Relaxed surfaces of YNiBC (P4/nmm)

Miller indices refer to the conventional cell with roughly a = 3.6 Å, c = 7.5 Å. A slab's termination, or an adsorbate's site, needn't be the most stable one. Unless it was free, the lattice is the bulk crystal's, which may come from another functional.

A (001) slab with S added as an adsorbate (B16C16Ni16SY16), relaxed in RPBE with the first 32 atoms held:
65
Lattice="7.2222 0 0 0 7.2222 0 0 0 28.1667" pbc="T T F"
C 2.708 2.708 6.379
C 6.319 2.708 6.379
C 2.708 6.319 6.379
C 6.319 6.319 6.379
Y 0.903 0.903 6.502
Y 4.514 0.903 6.502
Y 0.903 4.514 6.502
Y 4.514 4.514 6.502
B 2.708 2.708 7.883
B 6.319 2.708 7.883
B 2.708 6.319 7.883
B 6.319 6.319 7.883
Ni 2.708 0.903 9.011
Ni 6.319 0.903 9.011
Ni 0.903 2.708 9.011
Ni 4.514 2.708 9.011
Ni 2.708 4.514 9.011
Ni 6.319 4.514 9.011
Ni 0.903 6.319 9.011
Ni 4.514 6.319 9.011
B 0.903 0.903 10.143
B 4.514 0.903 10.143
B 0.903 4.514 10.143
B 4.514 4.514 10.143
C 0.903 0.903 11.642
C 4.514 0.903 11.642
Y 2.708 2.708 11.573
Y 6.319 2.708 11.573
C 0.903 4.514 11.642
C 4.514 4.514 11.642
Y 2.708 6.319 11.573
Y 6.319 6.319 11.573
C 2.708 2.708 14.034
C 6.32 2.708 14.035
C 2.708 6.32 14.034
C 6.32 6.32 14.035
Y 0.904 0.903 14.094
Y 4.514 0.903 14.093
Y 0.903 4.514 14.094
Y 4.514 4.514 14.094
B 2.713 2.715 15.536
B 6.313 2.713 15.536
B 2.712 6.312 15.535
B 6.313 6.314 15.536
Ni 6.313 0.902 16.649
Ni 2.72 0.902 16.655
Ni 0.902 2.718 16.653
Ni 4.513 2.714 16.667
Ni 2.711 4.514 16.668
Ni 6.311 4.513 16.668
Ni 0.903 6.31 16.652
Ni 4.513 6.312 16.667
B 0.923 0.905 17.718
B 4.511 0.902 17.761
B 0.901 4.514 17.765
B 4.505 4.513 17.786
C 0.838 0.894 19.187
Y 2.721 2.721 19.238
Y 6.292 2.733 19.216
Y 2.72 6.306 19.239
Y 6.288 6.29 19.207
C 4.529 0.901 19.266
C 0.896 4.514 19.27
C 4.499 4.511 19.302
S 1.127 0.924 20.91
